Relaxed structures from a DFT study of Sc at the (10-11)[1-210] symmetric tilt grain boundary in hcp Ru

They can include metastable forms and reference structures, such as a clean host or a free molecule. Learned potentials proposed many of the starting structures, and made any amorphous part.

A periodic cell (Ru139Sc), relaxed in r2SCAN with the first 20 atoms held:
140
Lattice="6.7603 -4.8633 0 6.7603 4.8633 0 0 0 28.8611" pbc="T T T"
Ru 6.084 -2.667 0
Ru 8.788 -2.667 0
Ru 2.028 -0.428 0
Ru 4.732 -0.428 0
Ru 7.436 -0.428 0
Ru 10.14 -0.428 0
Ru 12.844 -0.428 0
Ru 4.732 2.196 0
Ru 7.436 2.196 0
Ru 10.14 2.196 0
Ru 7.436 -4.095 1.885
Ru 3.38 0.768 1.885
Ru 6.084 0.768 1.885
Ru 8.788 0.768 1.885
Ru 11.492 0.768 1.885
Ru 7.436 -4.095 26.977
Ru 3.38 0.768 26.977
Ru 6.084 0.768 26.977
Ru 8.788 0.768 26.977
Ru 11.492 0.768 26.977
Ru 4.731 -1.518 2.274
Ru 7.435 -1.518 2.274
Ru 10.139 -1.518 2.274
Ru 6.083 3.344 2.274
Ru 8.786 3.345 2.274
Ru 6.083 -3.008 3.972
Ru 8.788 -3.009 3.969
Ru 4.732 1.854 3.969
Ru 7.435 1.854 3.969
Ru 10.139 1.854 3.969
Ru 0.674 -0.391 4.292
Ru 3.379 -0.393 4.291
Ru 6.083 -0.392 4.291
Ru 8.787 -0.392 4.291
Ru 11.492 -0.391 4.291
Ru 4.732 -1.881 6.007
Ru 7.434 -1.881 6.007
Ru 10.14 -1.879 6.008
Ru 6.083 2.983 6.009
Ru 8.786 2.984 6.008
Ru 6.082 -4.125 6.355
Ru 2.026 0.742 6.354
Ru 4.73 0.741 6.354
Ru 7.434 0.741 6.354
Ru 10.139 0.742 6.353
Ru 3.377 -0.751 8.054
Ru 6.083 -0.758 8.062
Ru 8.789 -0.751 8.054
Ru 11.489 -0.753 8.054
Ru 7.436 4.11 8.054
Ru 4.728 -2.994 8.401
Ru 7.436 -2.994 8.401
Ru 3.378 1.868 8.398
Ru 6.082 1.865 8.404
Ru 8.786 1.868 8.398
Ru 2.031 0.381 10.118
Ru 4.731 0.38 10.103
Ru 7.434 0.38 10.102
Ru 10.132 0.382 10.118
Ru 12.842 0.367 10.127
Ru 3.378 -1.872 10.439
Ru 8.785 -1.873 10.439
Ru 4.723 2.991 10.443
Ru 7.439 2.992 10.443
Ru 6.081 -1.874 10.453
Ru 4.723 -3.379 12.125
Ru 7.442 -3.379 12.126
Ru 6.082 1.492 12.137
Ru 3.369 1.512 12.162
Ru 8.795 1.511 12.162
Ru 2.031 -0.789 12.536
Ru 10.131 -0.789 12.536
Ru 4.711 -0.74 12.479
Ru 7.451 -0.74 12.479
Ru 6.081 4.091 12.539
Ru 3.318 -2.239 14.431
Sc 6.082 -2.206 14.43
Ru 8.846 -2.24 14.431
Ru 0.678 0.371 14.431
Ru 3.402 0.368 14.43
Ru 8.761 0.368 14.43
Ru 11.484 0.371 14.431
Ru 6.081 0.455 14.431
Ru 4.718 2.634 14.431
Ru 7.445 2.635 14.432
Ru 2.031 -0.789 16.326
Ru 10.13 -0.789 16.325
Ru 6.08 4.092 16.322
Ru 4.711 -0.739 16.382
Ru 7.45 -0.74 16.383
Ru 4.723 -3.378 16.736
Ru 7.442 -3.378 16.736
Ru 3.369 1.512 16.699
Ru 6.082 1.493 16.725
Ru 8.795 1.512 16.7
Ru 3.378 -1.872 18.423
Ru 6.082 -1.874 18.409
Ru 8.786 -1.873 18.423
Ru 4.723 2.992 18.418
Ru 7.439 2.992 18.418
Ru 2.031 0.38 18.743
Ru 10.132 0.381 18.743
Ru 12.842 0.367 18.735
Ru 4.731 0.38 18.759
Ru 7.433 0.38 18.759
Ru 4.728 -2.995 20.46
Ru 7.435 -2.995 20.46
Ru 3.377 1.867 20.463
Ru 6.082 1.864 20.457
Ru 8.786 1.867 20.463
Ru 3.377 -0.752 20.808
Ru 6.082 -0.759 20.8
Ru 8.789 -0.751 20.808
Ru 11.489 -0.754 20.808
Ru 7.436 4.11 20.808
Ru 6.082 -4.125 22.506
Ru 2.026 0.742 22.508
Ru 4.731 0.742 22.507
Ru 7.434 0.742 22.507
Ru 10.139 0.742 22.508
Ru 4.732 -1.88 22.855
Ru 7.434 -1.88 22.855
Ru 10.14 -1.878 22.854
Ru 6.083 2.984 22.853
Ru 8.787 2.985 22.854
Ru 0.675 -0.391 24.571
Ru 3.38 -0.392 24.571
Ru 6.083 -0.392 24.571
Ru 8.787 -0.392 24.571
Ru 11.492 -0.391 24.571
Ru 6.083 -3.008 24.89
Ru 8.788 -3.009 24.893
Ru 4.732 1.854 24.893
Ru 7.435 1.854 24.893
Ru 10.139 1.854 24.893
Ru 4.731 -1.519 26.588
Ru 7.435 -1.519 26.587
Ru 10.139 -1.519 26.588
Ru 6.083 3.344 26.588
Ru 8.787 3.344 26.588

A periodic cell (Ru139Sc), relaxed in r2SCAN with the first 20 atoms held:
140
Lattice="6.7603 -4.8633 0 6.7603 4.8633 0 0 0 28.8611" pbc="T T T"
Ru 6.084 -2.667 0
Ru 8.788 -2.667 0
Ru 2.028 -0.428 0
Ru 4.732 -0.428 0
Ru 7.436 -0.428 0
Ru 10.14 -0.428 0
Ru 12.844 -0.428 0
Ru 4.732 2.196 0
Ru 7.436 2.196 0
Ru 10.14 2.196 0
Ru 7.436 -4.095 1.885
Ru 3.38 0.768 1.885
Ru 6.084 0.768 1.885
Ru 8.788 0.768 1.885
Ru 11.492 0.768 1.885
Ru 7.436 -4.095 26.977
Ru 3.38 0.768 26.977
Ru 6.084 0.768 26.977
Ru 8.788 0.768 26.977
Ru 11.492 0.768 26.977
Ru 4.731 -1.518 2.274
Ru 7.435 -1.519 2.275
Ru 10.138 -1.518 2.274
Ru 6.083 3.345 2.274
Ru 8.787 3.345 2.274
Ru 6.085 -3.009 3.967
Ru 8.786 -3.009 3.967
Ru 4.732 1.856 3.972
Ru 7.435 1.856 3.972
Ru 10.139 1.856 3.971
Ru 0.675 -0.393 4.291
Ru 3.378 -0.388 4.292
Ru 6.083 -0.392 4.293
Ru 8.787 -0.392 4.293
Ru 11.492 -0.388 4.292
Ru 4.728 -1.877 6.007
Ru 7.435 -1.882 6.018
Ru 10.142 -1.877 6.008
Ru 6.082 2.986 6.005
Ru 8.787 2.986 6.005
Ru 6.08 -4.118 6.354
Ru 2.027 0.745 6.354
Ru 4.73 0.743 6.352
Ru 7.434 0.74 6.358
Ru 10.138 0.743 6.352
Ru 6.087 -0.747 8.04
Ru 8.783 -0.747 8.04
Ru 3.38 -0.746 8.066
Ru 11.489 -0.745 8.066
Ru 7.435 4.103 8.068
Ru 4.732 -2.991 8.396
Ru 7.433 -2.995 8.424
Ru 3.374 1.872 8.396
Ru 6.08 1.867 8.405
Ru 8.786 1.867 8.405
Ru 2.039 0.356 10.09
Ru 4.717 0.388 10.125
Ru 7.433 0.36 10.127
Ru 10.151 0.388 10.125
Ru 12.828 0.356 10.09
Ru 6.058 -1.839 10.415
Ru 8.809 -1.837 10.415
Ru 3.371 -1.877 10.456
Ru 4.736 2.987 10.455
Ru 7.433 3.006 10.455
Ru 6.077 1.488 12.144
Ru 8.791 1.488 12.144
Ru 4.683 -3.369 12.164
Sc 7.434 -3.317 12.215
Ru 3.426 1.494 12.165
Ru 4.75 -0.808 12.55
Ru 10.115 -0.808 12.55
Ru 7.432 -0.681 12.53
Ru 2.047 -0.846 12.56
Ru 6.058 4.018 12.56
Ru 3.363 0.396 14.427
Ru 6.075 0.405 14.441
Ru 8.791 0.405 14.441
Ru 11.503 0.396 14.427
Ru 7.433 2.649 14.393
Ru 3.395 -2.229 14.454
Ru 6.064 -2.209 14.524
Ru 8.802 -2.209 14.524
Ru 0.673 0.375 14.474
Ru 4.71 2.635 14.452
Ru 2.022 -0.777 16.347
Ru 4.72 -0.776 16.337
Ru 7.432 -0.78 16.333
Ru 10.145 -0.776 16.337
Ru 6.082 4.087 16.347
Ru 4.728 -3.366 16.71
Ru 7.433 -3.354 16.726
Ru 3.379 1.497 16.71
Ru 6.081 1.507 16.725
Ru 8.786 1.507 16.725
Ru 3.379 -1.869 18.417
Ru 6.078 -1.87 18.42
Ru 8.788 -1.87 18.419
Ru 4.727 2.994 18.417
Ru 7.433 2.991 18.422
Ru 2.026 0.374 18.748
Ru 4.732 0.379 18.741
Ru 7.433 0.375 18.741
Ru 10.134 0.379 18.741
Ru 12.841 0.374 18.748
Ru 4.729 -3 20.459
Ru 7.433 -2.997 20.459
Ru 3.377 1.863 20.459
Ru 6.081 1.866 20.46
Ru 8.785 1.866 20.46
Ru 3.378 -0.756 20.805
Ru 6.081 -0.754 20.806
Ru 8.787 -0.754 20.806
Ru 11.49 -0.756 20.805
Ru 7.434 4.107 20.805
Ru 6.082 -4.122 22.506
Ru 2.026 0.742 22.506
Ru 4.73 0.74 22.507
Ru 7.434 0.741 22.506
Ru 10.138 0.74 22.507
Ru 4.732 -1.88 22.853
Ru 7.435 -1.88 22.853
Ru 10.139 -1.88 22.853
Ru 6.083 2.984 22.853
Ru 8.788 2.984 22.853
Ru 0.675 -0.392 24.57
Ru 3.379 -0.392 24.57
Ru 6.083 -0.392 24.57
Ru 8.787 -0.392 24.57
Ru 11.491 -0.392 24.57
Ru 6.083 -3.009 24.891
Ru 8.788 -3.009 24.891
Ru 4.731 1.854 24.892
Ru 7.435 1.855 24.892
Ru 10.139 1.854 24.893
Ru 4.731 -1.52 26.587
Ru 7.435 -1.52 26.587
Ru 10.139 -1.52 26.588
Ru 6.083 3.345 26.587
Ru 8.787 3.345 26.587

A periodic cell (Ru139Sc), relaxed in r2SCAN with the first 20 atoms held:
140
Lattice="6.7603 -4.8633 0 6.7603 4.8633 0 0 0 28.8611" pbc="T T T"
Ru 6.084 -2.667 0
Ru 8.788 -2.667 0
Ru 2.028 -0.428 0
Ru 4.732 -0.428 0
Ru 7.436 -0.428 0
Ru 10.14 -0.428 0
Ru 12.844 -0.428 0
Ru 4.732 2.196 0
Ru 7.436 2.196 0
Ru 10.14 2.196 0
Ru 7.436 -4.095 1.885
Ru 3.38 0.768 1.885
Ru 6.084 0.768 1.885
Ru 8.788 0.768 1.885
Ru 11.492 0.768 1.885
Ru 7.436 -4.095 26.977
Ru 3.38 0.768 26.977
Ru 6.084 0.768 26.977
Ru 8.788 0.768 26.977
Ru 11.492 0.768 26.977
Ru 4.73 -1.518 2.274
Ru 7.435 -1.517 2.277
Ru 10.139 -1.518 2.274
Ru 6.083 3.345 2.274
Ru 8.787 3.345 2.274
Ru 6.083 -3.008 3.97
Ru 8.788 -3.008 3.97
Ru 4.732 1.855 3.971
Ru 7.436 1.855 3.972
Ru 10.139 1.856 3.972
Ru 0.675 -0.39 4.293
Ru 3.378 -0.39 4.293
Ru 6.084 -0.392 4.291
Ru 8.786 -0.393 4.292
Ru 11.492 -0.39 4.292
Ru 4.731 -1.881 6.01
Ru 7.435 -1.878 6.011
Ru 10.14 -1.881 6.01
Ru 6.081 2.985 6.008
Ru 8.789 2.985 6.008
Ru 6.082 -4.124 6.352
Ru 2.026 0.739 6.352
Ru 4.726 0.742 6.356
Ru 7.434 0.74 6.36
Ru 10.142 0.742 6.356
Ru 3.38 -0.761 8.059
Ru 11.49 -0.761 8.059
Ru 6.079 -0.747 8.054
Ru 8.791 -0.748 8.055
Ru 7.435 4.105 8.063
Ru 4.732 -2.999 8.403
Ru 7.434 -3.005 8.413
Ru 3.375 1.864 8.403
Ru 6.077 1.875 8.398
Ru 8.791 1.875 8.397
Ru 2.026 0.368 10.127
Ru 4.74 0.381 10.141
Ru 7.435 0.407 10.095
Ru 10.128 0.38 10.141
Ru 12.842 0.368 10.127
Ru 3.389 -1.864 10.444
Ru 6.054 -1.882 10.415
Ru 8.814 -1.882 10.415
Ru 4.718 3 10.444
Ru 7.434 2.974 10.467
Ru 7.435 -3.461 12.144
Ru 4.751 -3.345 12.157
Ru 3.357 1.518 12.157
Ru 6.063 1.532 12.157
Ru 8.805 1.532 12.157
Sc 7.432 -0.865 12.525
Ru 4.675 -0.781 12.538
Ru 10.191 -0.782 12.538
Ru 2.035 -0.789 12.558
Ru 6.07 4.074 12.557
Ru 3.381 -2.207 14.443
Ru 0.673 0.403 14.446
Ru 3.385 0.405 14.438
Ru 6.083 0.425 14.449
Ru 8.783 0.425 14.449
Ru 11.481 0.406 14.438
Ru 4.725 2.657 14.441
Ru 6.068 -2.247 14.533
Ru 8.799 -2.248 14.533
Ru 7.434 2.636 14.456
Ru 2.024 -0.776 16.332
Ru 4.728 -0.772 16.34
Ru 7.431 -0.785 16.315
Ru 10.136 -0.773 16.34
Ru 6.079 4.088 16.332
Ru 4.726 -3.354 16.717
Ru 7.434 -3.359 16.714
Ru 3.38 1.51 16.717
Ru 6.085 1.512 16.729
Ru 8.782 1.511 16.729
Ru 3.38 -1.866 18.421
Ru 6.08 -1.865 18.421
Ru 8.786 -1.865 18.421
Ru 4.726 2.997 18.421
Ru 7.433 2.989 18.412
Ru 2.026 0.376 18.746
Ru 4.728 0.38 18.745
Ru 7.433 0.378 18.737
Ru 10.138 0.38 18.745
Ru 12.839 0.376 18.746
Ru 4.73 -2.995 20.458
Ru 7.433 -2.999 20.459
Ru 3.376 1.869 20.458
Ru 6.081 1.867 20.459
Ru 8.785 1.867 20.459
Ru 3.377 -0.753 20.804
Ru 6.084 -0.753 20.808
Ru 8.784 -0.753 20.808
Ru 11.491 -0.753 20.804
Ru 7.434 4.109 20.801
Ru 6.082 -4.121 22.506
Ru 2.025 0.743 22.506
Ru 4.729 0.742 22.506
Ru 7.434 0.742 22.506
Ru 10.138 0.742 22.506
Ru 4.731 -1.878 22.853
Ru 7.435 -1.878 22.852
Ru 10.139 -1.878 22.853
Ru 6.083 2.985 22.854
Ru 8.787 2.985 22.853
Ru 0.675 -0.391 24.571
Ru 3.379 -0.391 24.57
Ru 6.083 -0.391 24.57
Ru 8.787 -0.391 24.57
Ru 11.491 -0.391 24.57
Ru 6.083 -3.009 24.892
Ru 8.787 -3.009 24.892
Ru 4.731 1.855 24.891
Ru 7.435 1.856 24.891
Ru 10.139 1.855 24.891
Ru 4.73 -1.519 26.587
Ru 7.435 -1.519 26.587
Ru 10.139 -1.519 26.587
Ru 6.083 3.344 26.587
Ru 8.787 3.345 26.587

A periodic cell (Ru139Sc), relaxed in r2SCAN with the first 20 atoms held:
140
Lattice="6.7603 -4.8633 0 6.7603 4.8633 0 0 0 28.8611" pbc="T T T"
Ru 6.084 -2.667 0
Ru 8.788 -2.667 0
Ru 2.028 -0.428 0
Ru 4.732 -0.428 0
Ru 7.436 -0.428 0
Ru 10.14 -0.428 0
Ru 12.844 -0.428 0
Ru 4.732 2.196 0
Ru 7.436 2.196 0
Ru 10.14 2.196 0
Ru 7.436 -4.095 1.885
Ru 3.38 0.768 1.885
Ru 6.084 0.768 1.885
Ru 8.788 0.768 1.885
Ru 11.492 0.768 1.885
Ru 7.436 -4.095 26.977
Ru 3.38 0.768 26.977
Ru 6.084 0.768 26.977
Ru 8.788 0.768 26.977
Ru 11.492 0.768 26.977
Ru 4.73 -1.518 2.275
Ru 7.434 -1.517 2.276
Ru 10.139 -1.518 2.275
Ru 6.082 3.344 2.274
Ru 8.787 3.344 2.273
Ru 6.083 -3.008 3.969
Ru 8.788 -3.009 3.969
Ru 4.731 1.854 3.971
Ru 7.435 1.856 3.971
Ru 10.139 1.855 3.971
Ru 0.675 -0.39 4.295
Ru 3.378 -0.392 4.292
Ru 6.083 -0.392 4.291
Ru 8.786 -0.392 4.292
Ru 11.491 -0.392 4.292
Ru 4.731 -1.878 6.012
Ru 7.435 -1.881 6.01
Ru 10.139 -1.878 6.012
Ru 6.083 2.984 6.009
Ru 8.787 2.984 6.009
Ru 6.082 -4.123 6.354
Ru 2.025 0.74 6.354
Ru 4.73 0.742 6.358
Ru 7.434 0.743 6.356
Ru 10.137 0.742 6.358
Ru 3.378 -0.754 8.058
Ru 6.082 -0.752 8.054
Ru 8.787 -0.753 8.054
Ru 11.491 -0.754 8.059
Ru 7.435 4.112 8.059
Ru 4.727 -2.995 8.404
Ru 7.433 -2.995 8.408
Ru 3.38 1.869 8.404
Ru 6.081 1.866 8.4
Ru 8.786 1.865 8.4
Ru 2.027 0.385 10.121
Ru 4.73 0.376 10.119
Ru 7.433 0.38 10.127
Ru 10.138 0.375 10.119
Ru 12.839 0.384 10.121
Ru 6.073 -1.857 10.436
Ru 8.793 -1.857 10.436
Ru 3.372 -1.872 10.45
Ru 4.734 2.991 10.45
Ru 7.433 2.99 10.461
Ru 4.741 -3.367 12.149
Ru 7.434 -3.332 12.109
Ru 3.366 1.496 12.149
Ru 6.081 1.494 12.154
Ru 8.786 1.494 12.154
Ru 2.072 -0.805 12.49
Ru 4.727 -0.778 12.524
Ru 10.138 -0.778 12.524
Ru 6.033 4.059 12.49
Ru 7.432 -0.795 12.557
Ru 3.357 -2.181 14.431
Ru 6.084 -2.165 14.431
Ru 8.781 -2.165 14.43
Sc 0.673 0.393 14.431
Ru 3.414 0.424 14.43
Ru 6.068 0.413 14.431
Ru 8.797 0.413 14.43
Ru 11.451 0.423 14.431
Ru 7.433 2.581 14.43
Ru 4.749 2.683 14.431
Ru 4.726 -0.778 16.337
Ru 7.432 -0.795 16.304
Ru 10.137 -0.778 16.337
Ru 2.072 -0.805 16.372
Ru 6.032 4.059 16.371
Ru 4.74 -3.367 16.712
Ru 3.366 1.496 16.712
Ru 6.081 1.495 16.707
Ru 8.785 1.495 16.707
Ru 7.433 -3.331 16.752
Ru 3.371 -1.871 18.411
Ru 6.073 -1.857 18.425
Ru 8.793 -1.857 18.425
Ru 4.734 2.992 18.411
Ru 7.433 2.99 18.4
Ru 2.026 0.384 18.74
Ru 4.729 0.375 18.742
Ru 7.432 0.379 18.735
Ru 10.137 0.375 18.742
Ru 12.839 0.384 18.74
Ru 4.727 -2.996 20.457
Ru 7.433 -2.996 20.453
Ru 3.379 1.868 20.457
Ru 6.08 1.864 20.461
Ru 8.785 1.864 20.461
Ru 3.378 -0.755 20.803
Ru 6.081 -0.753 20.807
Ru 8.787 -0.753 20.808
Ru 11.49 -0.754 20.803
Ru 7.434 4.111 20.803
Ru 6.082 -4.123 22.507
Ru 2.025 0.741 22.507
Ru 4.73 0.743 22.503
Ru 7.434 0.743 22.505
Ru 10.137 0.743 22.503
Ru 4.731 -1.878 22.85
Ru 10.139 -1.878 22.85
Ru 7.435 -1.88 22.852
Ru 6.083 2.984 22.853
Ru 8.786 2.985 22.853
Ru 0.675 -0.389 24.567
Ru 3.379 -0.391 24.57
Ru 6.083 -0.391 24.571
Ru 8.787 -0.391 24.57
Ru 11.491 -0.391 24.57
Ru 6.082 -3.009 24.892
Ru 8.788 -3.009 24.892
Ru 4.731 1.854 24.891
Ru 7.435 1.855 24.89
Ru 10.139 1.854 24.89
Ru 4.73 -1.519 26.587
Ru 7.435 -1.518 26.585
Ru 10.139 -1.519 26.587
Ru 6.082 3.343 26.588
Ru 8.787 3.343 26.588

A slab (Ru139Sc), relaxed in r2SCAN with the first 20 atoms held:
140
Lattice="6.7603 -4.8633 0 6.7603 4.8633 0 0 0 39.89" pbc="T T F"
Ru 7.432 -4.081 17.035
Ru 3.376 0.782 17.035
Ru 6.08 0.782 17.035
Ru 8.784 0.782 17.035
Ru 11.488 0.782 17.035
Ru 6.08 -2.662 18.92
Ru 8.784 -2.662 18.92
Ru 2.024 -0.418 18.92
Ru 4.728 -0.418 18.92
Ru 7.432 -0.418 18.92
Ru 10.136 -0.418 18.92
Ru 12.84 -0.418 18.92
Ru 4.728 2.201 18.92
Ru 7.432 2.201 18.92
Ru 10.136 2.201 18.92
Ru 7.432 -4.086 20.806
Ru 3.376 0.777 20.806
Ru 6.08 0.777 20.806
Ru 8.784 0.777 20.806
Ru 11.488 0.777 20.806
Ru 2.024 -0.717 6.503
Ru 4.728 -0.717 6.503
Ru 7.432 -0.717 6.503
Ru 10.136 -0.717 6.503
Ru 6.08 4.146 6.503
Ru 4.727 -3.374 6.783
Ru 7.431 -3.374 6.783
Ru 3.375 1.489 6.783
Ru 6.079 1.489 6.783
Ru 8.783 1.489 6.783
Ru 3.375 -1.839 8.44
Ru 6.079 -1.84 8.44
Ru 8.783 -1.84 8.44
Ru 4.727 3.024 8.44
Ru 7.431 3.024 8.44
Ru 2.022 0.398 8.765
Ru 4.726 0.397 8.765
Ru 7.43 0.398 8.765
Ru 10.134 0.398 8.765
Ru 12.838 0.398 8.765
Ru 4.727 -2.984 10.515
Ru 7.431 -2.984 10.515
Ru 3.375 1.879 10.515
Ru 6.079 1.879 10.515
Ru 8.783 1.879 10.515
Ru 3.376 -0.74 10.854
Ru 6.08 -0.74 10.854
Ru 8.784 -0.74 10.854
Ru 11.488 -0.74 10.854
Ru 7.432 4.123 10.854
Ru 6.08 -4.108 12.553
Ru 2.023 0.755 12.553
Ru 4.728 0.755 12.553
Ru 7.432 0.755 12.553
Ru 10.136 0.755 12.553
Ru 4.727 -1.864 12.904
Ru 7.432 -1.864 12.904
Ru 10.136 -1.864 12.904
Ru 6.079 2.999 12.904
Ru 8.783 2.999 12.904
Ru 0.671 -0.38 14.626
Ru 3.375 -0.38 14.626
Ru 6.08 -0.38 14.626
Ru 8.784 -0.38 14.626
Ru 11.488 -0.38 14.626
Ru 6.08 -2.996 14.942
Ru 8.784 -2.996 14.942
Ru 4.728 1.867 14.942
Ru 7.432 1.867 14.942
Ru 10.136 1.867 14.942
Ru 4.727 -1.507 16.642
Ru 7.432 -1.507 16.642
Ru 10.136 -1.507 16.642
Ru 6.079 3.356 16.642
Ru 8.783 3.356 16.642
Ru 4.727 -1.509 21.198
Ru 7.432 -1.508 21.199
Ru 10.136 -1.509 21.198
Ru 6.079 3.353 21.197
Ru 8.784 3.353 21.197
Ru 6.08 -2.999 22.894
Ru 8.785 -2.999 22.895
Ru 4.729 1.863 22.897
Ru 7.432 1.864 22.898
Ru 10.136 1.864 22.897
Ru 0.672 -0.381 23.219
Ru 3.376 -0.382 23.218
Ru 6.08 -0.382 23.217
Ru 8.783 -0.382 23.217
Ru 11.487 -0.382 23.218
Ru 4.729 -1.868 24.94
Ru 7.432 -1.87 24.939
Ru 10.135 -1.869 24.94
Ru 6.079 2.994 24.937
Ru 8.784 2.994 24.937
Ru 6.08 -4.113 25.28
Ru 2.023 0.75 25.28
Ru 4.728 0.753 25.285
Ru 7.431 0.752 25.284
Ru 10.135 0.753 25.285
Ru 3.375 -0.741 26.99
Ru 6.079 -0.741 26.989
Ru 8.785 -0.741 26.989
Ru 11.488 -0.741 26.991
Ru 7.432 4.124 26.989
Ru 4.724 -2.985 27.337
Ru 7.432 -2.991 27.34
Ru 3.379 1.878 27.336
Ru 6.081 1.879 27.331
Ru 8.781 1.879 27.331
Ru 2.026 0.388 29.038
Ru 4.731 0.375 29.038
Ru 7.432 0.381 29.041
Ru 10.133 0.375 29.038
Ru 12.837 0.388 29.037
Ru 3.37 -1.859 29.386
Ru 6.083 -1.861 29.382
Ru 8.779 -1.861 29.382
Ru 4.732 3.004 29.387
Ru 7.431 3.004 29.393
Ru 4.737 -3.345 31.117
Ru 7.431 -3.345 31.139
Ru 3.364 1.518 31.117
Ru 6.068 1.503 31.118
Ru 8.793 1.503 31.118
Ru 2.023 -0.719 31.434
Ru 4.721 -0.73 31.446
Ru 7.432 -0.732 31.445
Ru 10.142 -0.73 31.446
Ru 6.08 4.145 31.433
Ru 6.081 -2.256 33.099
Ru 8.781 -2.257 33.1
Ru 3.326 -2.189 33.122
Ru 7.432 2.499 33.1
Ru 4.777 2.675 33.122
Ru 3.416 0.447 33.386
Ru 6.051 0.384 33.389
Ru 8.813 0.384 33.389
Ru 11.449 0.447 33.386
Sc 0.672 0.177 33.891

A slab (Ru139Sc), relaxed in r2SCAN with the first 20 atoms held:
140
Lattice="6.7603 -4.8633 0 6.7603 4.8633 0 0 0 39.89" pbc="T T F"
Ru 7.432 -4.081 17.035
Ru 3.376 0.782 17.035
Ru 6.08 0.782 17.035
Ru 8.784 0.782 17.035
Ru 11.488 0.782 17.035
Ru 6.08 -2.662 18.92
Ru 8.784 -2.662 18.92
Ru 2.024 -0.418 18.92
Ru 4.728 -0.418 18.92
Ru 7.432 -0.418 18.92
Ru 10.136 -0.418 18.92
Ru 12.84 -0.418 18.92
Ru 4.728 2.201 18.92
Ru 7.432 2.201 18.92
Ru 10.136 2.201 18.92
Ru 7.432 -4.086 20.806
Ru 3.376 0.777 20.806
Ru 6.08 0.777 20.806
Ru 8.784 0.777 20.806
Ru 11.488 0.777 20.806
Ru 2.025 -0.716 6.503
Ru 4.729 -0.716 6.503
Ru 7.433 -0.716 6.503
Ru 10.137 -0.716 6.503
Ru 6.081 4.147 6.503
Ru 4.728 -3.373 6.783
Ru 7.432 -3.373 6.783
Ru 3.376 1.49 6.783
Ru 6.08 1.49 6.783
Ru 8.784 1.49 6.783
Ru 3.376 -1.839 8.44
Ru 6.08 -1.839 8.44
Ru 8.784 -1.839 8.44
Ru 4.728 3.025 8.44
Ru 7.432 3.025 8.44
Ru 2.023 0.399 8.765
Ru 4.727 0.398 8.765
Ru 7.431 0.399 8.765
Ru 10.135 0.398 8.765
Ru 12.839 0.399 8.765
Ru 4.728 -2.983 10.515
Ru 7.432 -2.983 10.515
Ru 3.376 1.88 10.515
Ru 6.08 1.88 10.515
Ru 8.784 1.88 10.515
Ru 3.376 -0.739 10.854
Ru 6.08 -0.739 10.854
Ru 8.785 -0.739 10.854
Ru 11.489 -0.739 10.854
Ru 7.432 4.124 10.854
Ru 6.08 -4.107 12.553
Ru 2.024 0.756 12.553
Ru 4.728 0.756 12.553
Ru 7.432 0.756 12.553
Ru 10.136 0.756 12.553
Ru 4.728 -1.864 12.904
Ru 7.432 -1.864 12.904
Ru 10.136 -1.864 12.903
Ru 6.08 2.999 12.903
Ru 8.784 3 12.903
Ru 0.672 -0.379 14.626
Ru 3.376 -0.38 14.626
Ru 6.08 -0.379 14.626
Ru 8.784 -0.38 14.626
Ru 11.488 -0.379 14.626
Ru 6.08 -2.996 14.942
Ru 8.784 -2.996 14.942
Ru 4.728 1.867 14.941
Ru 7.432 1.867 14.941
Ru 10.136 1.867 14.942
Ru 4.727 -1.507 16.642
Ru 7.432 -1.507 16.642
Ru 10.136 -1.507 16.642
Ru 6.08 3.356 16.642
Ru 8.784 3.356 16.642
Ru 4.728 -1.508 21.198
Ru 7.431 -1.508 21.198
Ru 10.136 -1.509 21.198
Ru 6.08 3.354 21.199
Ru 8.784 3.354 21.198
Ru 6.081 -2.998 22.898
Ru 8.785 -2.999 22.896
Ru 4.729 1.865 22.898
Ru 7.433 1.865 22.897
Ru 10.137 1.864 22.896
Ru 0.672 -0.381 23.217
Ru 3.375 -0.382 23.217
Ru 6.08 -0.382 23.218
Ru 8.785 -0.382 23.217
Ru 11.488 -0.381 23.218
Ru 4.727 -1.868 24.938
Ru 7.433 -1.868 24.938
Ru 10.138 -1.868 24.939
Ru 6.08 2.995 24.939
Ru 8.783 2.995 24.94
Ru 6.08 -4.111 25.284
Ru 2.024 0.753 25.283
Ru 4.727 0.751 25.285
Ru 7.433 0.751 25.285
Ru 10.136 0.753 25.283
Ru 3.376 -0.74 26.994
Ru 6.081 -0.745 26.995
Ru 8.785 -0.74 26.995
Ru 11.485 -0.739 26.985
Ru 7.435 4.125 26.986
Ru 4.728 -2.981 27.333
Ru 7.433 -2.981 27.333
Ru 3.373 1.877 27.336
Ru 6.08 1.872 27.336
Ru 8.787 1.877 27.336
Ru 4.729 0.383 29.035
Ru 7.432 0.383 29.035
Ru 12.84 0.376 29.03
Ru 2.017 0.395 29.054
Ru 10.143 0.395 29.053
Ru 3.375 -1.857 29.392
Ru 6.08 -1.868 29.392
Ru 8.785 -1.857 29.393
Ru 4.725 3 29.374
Ru 7.435 3 29.374
Ru 4.746 -3.352 31.117
Ru 7.413 -3.353 31.117
Ru 3.388 1.507 31.126
Ru 6.079 1.523 31.101
Ru 8.771 1.506 31.125
Ru 2.044 -0.726 31.445
Ru 10.118 -0.725 31.445
Ru 6.08 4.152 31.413
Ru 4.744 -0.719 31.459
Ru 7.416 -0.719 31.458
Ru 3.352 -2.312 33.099
Ru 8.808 -2.312 33.098
Ru 4.701 2.659 33.104
Ru 7.459 2.657 33.104
Ru 0.583 0.383 33.403
Ru 3.424 0.366 33.403
Ru 8.738 0.366 33.402
Ru 11.578 0.383 33.403
Ru 6.08 0.546 33.388
Sc 6.08 -2.01 33.717
